Relaxed structures from a DFT study of Cu on Ga's site at the Ga core of the 30° Shockley partial in GaAs (F-43m)

They can include metastable forms and reference structures, such as a clean host or a free molecule. Learned potentials proposed many of the starting structures, and made any amorphous part.

The defect in the perfect supercell (As288CuGa287, charge +1, net moment 1 μB), relaxed in r2SCAN:
576
Lattice="20.8284 -19.6372 0 20.8284 19.6372 0 0 0 16.0337" pbc="T T T"
As 20.827 -17.185 -0.001
Ga 23.142 -16.368 0
As 23.141 -13.913 0.001
Ga 18.515 -13.093 0
Ga 25.456 -13.095 0.003
As 18.514 -10.637 0
As 25.454 -10.641 0.004
Ga 13.886 -9.821 -0.001
Ga 20.83 -9.819 0.002
Ga 27.769 -9.822 0.004
As 13.887 -7.364 0
As 20.831 -7.364 0.001
As 27.773 -7.369 0.006
Ga 9.256 -6.549 -0.001
Ga 16.201 -6.546 0.001
Ga 23.147 -6.547 0.003
As 9.257 -4.093 -0.001
As 16.201 -4.089 0.001
As 23.146 -4.092 0.002
Ga 11.57 -3.274 0
Ga 18.516 -3.272 0.001
Ga 25.463 -3.278 0
As 4.627 -0.821 -0.001
As 11.571 -0.817 0.001
As 18.515 -0.816 0.001
As 25.46 -0.822 0
Ga 6.941 -0.003 0
Ga 13.885 0.001 0.001
Ga 20.83 0.001 0.001
As 27.773 2.449 -0.002
As 6.941 2.453 0.002
As 13.884 2.46 0.001
As 20.829 2.455 0
Ga 9.255 3.271 0.003
Ga 16.198 3.28 0
Ga 23.144 3.272 -0.001
As 9.256 5.728 0.004
Ga 11.568 6.551 0.004
Ga 18.511 6.552 -0.001
As 11.57 9.009 0.002
Ga 13.874 9.864 0.009
Ga 19.671 -16.366 2.004
As 19.671 -13.911 2.004
As 26.612 -13.913 2.007
Ga 15.044 -13.094 2.003
Ga 21.985 -13.093 2.006
As 15.044 -10.637 2.003
As 21.985 -10.638 2.006
As 28.927 -10.639 2.008
Ga 17.358 -9.819 2.005
Ga 24.299 -9.821 2.008
Ga 31.241 -9.816 2.008
As 10.415 -7.366 2.003
As 17.359 -7.363 2.005
As 24.301 -7.366 2.008
As 31.245 -7.362 2.01
Ga 26.617 -6.55 2.008
Ga 33.578 -6.574 1.999
Ga 12.728 -6.547 2.004
Ga 19.674 -6.545 2.006
As 5.783 -4.094 2.002
As 12.729 -4.091 2.004
As 19.673 -4.089 2.006
As 26.62 -4.096 2.005
As 33.555 -4.107 1.999
Ga 8.098 -3.276 2.004
Ga 15.043 -3.272 2.005
Ga 21.989 -3.273 2.006
Ga 28.938 -3.286 1.999
Ga 35.864 -3.283 1.994
As 1.154 -0.821 2.003
As 8.098 -0.821 2.005
As 15.043 -0.815 2.005
As 21.988 -0.819 2.005
As 28.933 -0.827 2.001
As 35.871 -0.823 2.001
Ga 3.469 -0.003 2.004
Ga 10.412 -0.002 2.006
Ga 17.357 0.003 2.005
Ga 24.303 -0.003 2.004
Ga 31.248 -0.018 1.997
Ga 38.183 -0.004 2.002
As 31.247 2.444 1.998
As 3.47 2.451 2.005
As 10.413 2.454 2.006
As 17.356 2.459 2.004
As 24.301 2.452 2.004
As 38.186 2.453 2.002
Ga 5.783 3.27 2.006
Ga 12.726 3.273 2.006
Ga 19.671 3.275 2.004
Ga 26.615 3.268 2.002
Ga 33.558 3.266 2.002
As 12.726 5.731 2.007
As 19.669 5.729 2.002
As 26.614 5.723 2.002
As 33.558 5.724 2.001
Ga 8.097 6.544 2.008
Ga 21.984 6.546 2.003
Ga 28.928 6.54 2.002
Ga 15.038 6.55 2.004
As 15.037 9.007 2.005
As 21.983 9 2
As 28.929 8.996 2.002
Ga 17.349 9.823 2.002
Ga 24.297 9.816 2.002
Ga 31.242 9.815 2.003
As 17.343 12.275 1.993
As 24.296 12.271 2
Ga 19.66 13.091 1.996
Ga 26.611 13.088 2.002
As 19.665 15.545 1.999
Ga 21.981 16.362 2.001
As 20.828 -17.184 4.007
Ga 23.141 -16.366 4.009
As 16.201 -13.91 4.007
As 23.142 -13.912 4.009
Ga 18.515 -13.092 4.008
Ga 25.455 -13.094 4.011
As 11.573 -10.639 4.006
As 18.515 -10.636 4.009
As 25.456 -10.64 4.012
Ga 13.886 -9.82 4.008
Ga 20.829 -9.819 4.011
Ga 27.77 -9.822 4.012
As 13.887 -7.364 4.008
As 20.83 -7.363 4.011
As 27.771 -7.367 4.013
Ga 30.087 -6.554 4.012
Ga 9.255 -6.549 4.007
Ga 16.201 -6.545 4.009
Ga 23.145 -6.546 4.012
As 9.256 -4.094 4.008
As 16.201 -4.089 4.009
As 23.147 -4.092 4.01
As 30.089 -4.097 4.008
As 37.025 -4.093 4.002
Ga 4.626 -3.276 4.007
Ga 11.57 -3.275 4.008
Ga 18.516 -3.271 4.01
Ga 25.462 -3.277 4.009
Ga 32.404 -3.283 4
As 4.627 -0.821 4.008
As 11.57 -0.819 4.01
As 18.514 -0.815 4.01
As 25.46 -0.822 4.008
As 32.403 -0.825 4.004
As 39.341 -0.82 4.005
Ga -0.002 -0.002 4.007
Ga 6.94 -0.003 4.009
Ga 13.884 0 4.009
Ga 20.83 0.001 4.01
Ga 27.775 -0.008 4.006
Ga 34.716 -0.005 4.004
As 27.774 2.448 4.006
As 6.941 2.452 4.01
As 13.884 2.457 4.01
As 20.828 2.455 4.008
As 34.716 2.452 4.006
Ga 9.254 3.272 4.011
Ga 16.198 3.274 4.008
Ga 23.144 3.271 4.008
Ga 30.087 3.263 4.004
Ga 37.029 3.271 4.006
As 9.256 5.726 4.011
As 16.198 5.73 4.008
As 23.142 5.726 4.007
As 30.088 5.721 4.005
Ga 11.569 6.547 4.013
Ga 18.512 6.547 4.007
Ga 25.457 6.542 4.007
Ga 32.401 6.542 4.006
As 11.57 9.001 4.012
As 18.512 9.001 4.005
As 25.456 8.997 4.006
Ga 13.885 9.818 4.013
Ga 20.825 9.818 4.005
Ga 27.77 9.813 4.007
As 13.886 12.269 4.02
As 20.823 12.272 4.001
As 27.77 12.269 4.006
Ga 16.196 13.087 4.003
Ga 23.139 13.09 4.003
As 23.139 15.544 4.005
Ga 18.51 16.362 4.004
Ga 19.671 -16.365 6.011
As 19.672 -13.91 6.012
As 26.613 -13.912 6.014
Ga 15.044 -13.092 6.011
Ga 21.986 -13.092 6.013
As 15.044 -10.636 6.012
As 21.986 -10.638 6.014
As 28.929 -10.638 6.016
Ga 17.359 -9.817 6.013
Ga 24.301 -9.821 6.016
As 10.414 -7.366 6.011
As 17.359 -7.362 6.014
As 24.302 -7.366 6.016
As 31.242 -7.365 6.019
Ga 12.728 -6.547 6.012
Ga 19.674 -6.543 6.015
Ga 26.617 -6.549 6.018
Ga 33.556 -6.548 6.011
As 5.784 -4.095 6.011
As 12.728 -4.091 6.013
As 19.674 -4.089 6.015
As 26.618 -4.095 6.015
As 33.557 -4.093 6.008
Ga 8.098 -3.276 6.012
Ga 15.042 -3.272 6.014
Ga 21.99 -3.273 6.015
Ga 28.933 -3.28 6.013
Ga 35.871 -3.278 6.008
As 1.156 -0.819 6.011
As 8.099 -0.821 6.013
As 15.042 -0.815 6.014
As 21.988 -0.818 6.014
As 28.932 -0.824 6.012
As 35.872 -0.821 6.009
Ga 3.47 -0.002 6.012
Ga 10.412 -0.001 6.014
Ga 17.356 0.003 6.015
Ga 24.303 -0.003 6.013
Ga 31.245 -0.006 6.008
Ga 38.185 -0.002 6.009
As 3.471 2.453 6.013
As 10.413 2.453 6.015
As 17.355 2.46 6.015
As 24.301 2.452 6.012
As 31.246 2.45 6.01
As 38.186 2.454 6.01
Ga 5.784 3.271 6.014
Ga 12.726 3.274 6.015
Ga 19.671 3.274 6.013
Ga 26.616 3.267 6.012
Ga 33.559 3.27 6.009
As 12.727 5.728 6.016
As 19.67 5.729 6.012
As 26.615 5.723 6.011
As 33.559 5.726 6.01
Ga 8.098 6.545 6.016
Ga 15.041 6.545 6.015
Ga 21.985 6.545 6.011
Ga 28.929 6.538 6.01
As 15.043 8.997 6.015
As 21.983 9 6.01
As 28.929 8.995 6.011
Ga 10.415 9.818 6.017
Ga 17.355 9.819 6.011
Ga 24.298 9.816 6.01
Ga 31.242 9.815 6.011
As 17.36 12.273 6.006
As 24.297 12.271 6.008
Ga 19.671 13.091 6.008
Ga 26.611 13.088 6.01
As 19.67 15.546 6.008
Ga 21.983 16.363 6.01
As 20.829 -17.183 8.015
Ga 23.143 -16.365 8.016
As 16.202 -13.909 8.015
As 23.143 -13.911 8.017
Ga 18.516 -13.091 8.016
Ga 25.457 -13.093 8.018
As 11.572 -10.638 8.016
As 18.516 -10.635 8.017
As 25.458 -10.639 8.019
Ga 13.886 -9.819 8.016
Ga 20.831 -9.818 8.018
Ga 27.773 -9.821 8.021
As 13.887 -7.363 8.017
As 20.832 -7.363 8.02
As 27.776 -7.366 8.022
Ga 30.093 -6.551 8.028
Ga 9.255 -6.549 8.016
Ga 16.201 -6.544 8.018
Ga 23.149 -6.546 8.021
As 9.256 -4.093 8.016
As 16.201 -4.088 8.018
As 23.147 -4.092 8.02
As 30.091 -4.095 8.018
As 37.028 -4.092 8.012
Ga 4.627 -3.275 8.015
Ga 11.57 -3.274 8.017
Ga 18.515 -3.27 8.019
Ga 25.463 -3.276 8.02
Ga 32.405 -3.278 8.014
As 4.628 -0.82 8.016
As 11.57 -0.818 8.018
As 18.515 -0.815 8.019
As 25.461 -0.822 8.018
As 32.403 -0.821 8.013
As 39.343 -0.819 8.013
Ga -0.001 -0.001 8.014
Ga 6.941 -0.002 8.017
Ga 13.884 0.001 8.019
Ga 20.83 0.001 8.018
Ga 27.775 -0.007 8.018
Ga 34.716 -0.003 8.013
As 27.774 2.449 8.017
As 6.942 2.453 8.018
As 13.884 2.458 8.02
As 20.829 2.456 8.018
As 34.716 2.454 8.013
Ga 9.255 3.273 8.018
Ga 16.197 3.277 8.021
Ga 23.144 3.272 8.017
Ga 30.087 3.265 8.015
Ga 37.03 3.273 8.014
As 9.257 5.728 8.02
As 16.197 5.733 8.022
As 23.142 5.726 8.016
As 30.088 5.722 8.016
Ga 11.569 6.549 8.02
Ga 18.512 6.548 8.017
Ga 25.457 6.542 8.015
Ga 32.401 6.542 8.014
As 11.571 9.003 8.022
As 18.513 9.001 8.015
As 25.456 8.997 8.015
Ga 13.886 9.82 8.018
Ga 20.826 9.819 8.015
Ga 27.77 9.813 8.015
As 13.889 12.272 8.001
As 20.829 12.273 8.012
As 27.77 12.269 8.015
Ga 16.2 13.088 8.009
Ga 23.142 13.091 8.014
As 23.142 15.545 8.014
Ga 18.512 16.363 8.013
Ga 19.673 -16.364 10.019
As 19.673 -13.909 10.02
As 26.614 -13.911 10.022
Ga 15.044 -13.093 10.019
Ga 21.988 -13.092 10.021
As 15.044 -10.636 10.02
As 21.987 -10.637 10.022
As 28.931 -10.636 10.025
Ga 17.359 -9.818 10.021
Ga 24.303 -9.819 10.023
Ga 31.245 -9.811 10.028
As 10.414 -7.366 10.02
As 17.359 -7.362 10.022
As 24.307 -7.365 10.026
As 31.257 -7.358 10.03
Ga 33.591 -6.565 10.024
Ga 12.728 -6.547 10.021
Ga 19.674 -6.544 10.023
Ga 26.627 -6.549 10.029
As 5.784 -4.094 10.02
As 12.728 -4.09 10.022
As 19.674 -4.089 10.023
As 26.622 -4.095 10.025
As 33.558 -4.099 10.015
Ga 8.098 -3.275 10.021
Ga 15.042 -3.272 10.022
Ga 21.989 -3.273 10.024
Ga 28.94 -3.284 10.028
Ga 35.868 -3.278 10.018
As 1.157 -0.819 10.018
As 8.099 -0.82 10.021
As 15.043 -0.815 10.023
As 21.988 -0.818 10.022
As 28.933 -0.826 10.023
As 35.873 -0.819 10.016
Ga 3.471 -0.001 10.02
Ga 10.413 0 10.022
Ga 17.357 0.003 10.024
Ga 24.303 -0.003 10.023
Ga 31.247 -0.012 10.019
Ga 38.185 0 10.017
As 31.246 2.448 10.021
As 3.472 2.454 10.021
As 10.413 2.456 10.023
As 17.356 2.46 10.024
As 24.301 2.452 10.021
As 38.187 2.456 10.018
Ga 5.785 3.272 10.021
Ga 12.726 3.277 10.024
Ga 19.672 3.275 10.022
Ga 26.616 3.268 10.021
Ga 33.559 3.269 10.017
As 12.726 5.735 10.026
As 19.67 5.73 10.022
As 26.615 5.724 10.02
As 33.559 5.726 10.019
Ga 8.099 6.547 10.023
Ga 21.985 6.546 10.02
Ga 28.928 6.54 10.019
Ga 15.037 6.557 10.028
As 15.036 9.016 10.029
As 21.983 9 10.02
As 28.929 8.996 10.02
Ga 17.351 9.823 10.019
Ga 24.297 9.817 10.019
Ga 31.242 9.815 10.019
As 17.358 12.276 10.012
As 24.297 12.271 10.019
Ga 19.669 13.093 10.016
Ga 26.611 13.088 10.02
As 19.671 15.546 10.016
Ga 21.984 16.364 10.018
As 20.829 -17.183 12.024
Ga 23.144 -16.366 12.025
As 16.201 -13.91 12.024
As 23.143 -13.91 12.026
Ga 18.516 -13.092 12.024
Ga 25.459 -13.093 12.027
As 11.572 -10.639 12.024
As 18.515 -10.636 12.025
As 25.458 -10.638 12.028
Ga 13.886 -9.82 12.024
Ga 20.831 -9.818 12.026
Ga 27.775 -9.818 12.03
As 13.886 -7.364 12.025
As 20.831 -7.363 12.027
As 27.789 -7.366 12.034
Ga 9.255 -6.549 12.024
Ga 16.201 -6.545 12.026
Ga 23.148 -6.546 12.028
As 9.257 -4.092 12.025
As 16.201 -4.089 12.026
As 23.147 -4.092 12.028
As 30.102 -4.103 12.029
As 37.026 -4.095 12.02
Ga 4.627 -3.275 12.024
Ga 11.57 -3.274 12.026
Ga 18.516 -3.271 12.027
Ga 25.463 -3.278 12.029
Ga 32.428 -3.3 12.043
As 4.628 -0.82 12.024
As 11.571 -0.817 12.026
As 18.515 -0.815 12.027
As 25.461 -0.822 12.026
As 32.406 -0.829 12.024
As 39.343 -0.818 12.021
Ga 0.001 -0.001 12.022
Ga 6.942 -0.002 12.025
Ga 13.884 0.002 12.027
Ga 20.83 0.001 12.027
Ga 27.776 -0.008 12.027
Ga 34.716 -0.005 12.021
As 27.773 2.449 12.025
As 6.943 2.455 12.026
As 13.885 2.46 12.028
As 20.829 2.456 12.026
As 34.716 2.454 12.022
Ga 9.257 3.274 12.027
Ga 16.198 3.28 12.029
Ga 23.144 3.272 12.025
Ga 30.087 3.264 12.024
Ga 37.031 3.27 12.022
As 9.258 5.732 12.028
As 16.196 5.739 12.03
As 23.142 5.727 12.024
As 30.087 5.722 12.024
Ga 25.456 6.543 12.024
Ga 32.4 6.541 12.023
Ga 11.57 6.559 12.03
Ga 18.512 6.553 12.026
As 11.572 9.019 12.036
As 18.508 9.006 12.026
As 25.456 8.998 12.023
Ga 20.822 9.82 12.023
Ga 27.77 9.815 12.024
Ga 13.876 9.879 12.029
As 20.821 12.274 12.024
As 27.77 12.27 12.024
Ga 16.157 13.079 12.004
Ga 23.136 13.09 12.024
As 23.14 15.545 12.023
Ga 18.51 16.363 12.02
Ga 30.127 -6.567 12.065
As 13.836 12.336 12.07
Ga 19.672 -16.367 14.028
As 19.671 -13.911 14.029
As 26.614 -13.911 14.032
Ga 15.044 -13.094 14.028
Ga 21.987 -13.094 14.03
As 15.044 -10.637 14.029
As 21.986 -10.638 14.031
As 28.928 -10.636 14.035
Ga 17.358 -9.819 14.03
Ga 24.302 -9.82 14.032
Ga 31.239 -9.786 14.039
As 10.415 -7.366 14.028
As 17.358 -7.363 14.03
As 24.304 -7.366 14.032
Ga 26.624 -6.552 14.033
Cu 33.57 -6.563 14.023
Ga 12.728 -6.547 14.029
Ga 19.674 -6.545 14.031
As 33.568 -4.179 14.016
As 5.784 -4.093 14.028
As 12.729 -4.09 14.03
As 19.673 -4.09 14.031
As 26.622 -4.096 14.031
Ga 8.098 -3.275 14.029
Ga 15.043 -3.272 14.031
Ga 21.989 -3.274 14.031
Ga 28.943 -3.288 14.03
Ga 35.844 -3.289 14.019
As 1.155 -0.82 14.027
As 8.099 -0.819 14.03
As 15.043 -0.815 14.031
As 21.988 -0.819 14.031
As 28.933 -0.828 14.029
As 35.87 -0.821 14.024
Ga 3.471 -0.003 14.028
Ga 10.413 -0.001 14.031
Ga 17.357 0.003 14.031
Ga 24.303 -0.003 14.03
Ga 31.248 -0.016 14.027
Ga 38.186 -0.006 14.025
As 31.246 2.446 14.027
As 3.47 2.453 14.029
As 10.414 2.457 14.031
As 17.357 2.46 14.031
As 24.301 2.452 14.029
As 38.185 2.453 14.027
Ga 5.786 3.27 14.031
Ga 12.726 3.277 14.032
Ga 19.672 3.276 14.03
Ga 26.615 3.268 14.028
Ga 33.558 3.266 14.027
As 12.726 5.737 14.033
As 19.669 5.731 14.029
As 26.614 5.724 14.028
As 33.558 5.725 14.027
Ga 8.101 6.545 14.033
Ga 21.984 6.547 14.028
Ga 28.928 6.54 14.028
Ga 15.035 6.567 14.031
As 15.026 9.029 14.032
As 21.982 9.001 14.027
As 28.929 8.996 14.028
Ga 17.343 9.831 14.028
Ga 24.296 9.816 14.027
Ga 31.242 9.815 14.028
As 17.328 12.284 14.022
As 24.297 12.271 14.027
Ga 19.649 13.089 14.025
Ga 26.611 13.088 14.028
As 19.665 15.545 14.025
Ga 21.981 16.362 14.026
As 31.329 -7.338 14.051
As 16.2 -13.911 16.032
As 11.572 -10.639 16.032
Ga 30.105 -6.575 16.014
As 30.098 -4.109 16.032
As 37.017 -4.098 16.022
Ga 4.626 -3.276 16.032
Ga 32.425 -3.316 16
As 32.407 -0.839 16.025
As 39.339 -0.822 16.031
Ga 27.776 -0.008 16.032
Ga 34.715 -0.01 16.029
As 34.715 2.451 16.03
Ga 30.087 3.264 16.031
Ga 37.03 3.268 16.032
As 16.195 5.738 16.032
As 23.142 5.726 16.032
As 30.087 5.722 16.031
Ga 25.456 6.543 16.032
Ga 32.4 6.541 16.032
As 18.507 9.006 16.03
As 25.456 8.998 16.031
Ga 20.822 9.819 16.031
Ga 27.769 9.814 16.032
As 13.81 12.314 15.985
As 20.819 12.274 16.027
As 27.77 12.27 16.031
Ga 16.138 13.077 16.026
Ga 23.135 13.09 16.029
As 23.138 15.544 16.031
Ga 18.503 16.358 16.028
Ga 20.826 19.634 16.032
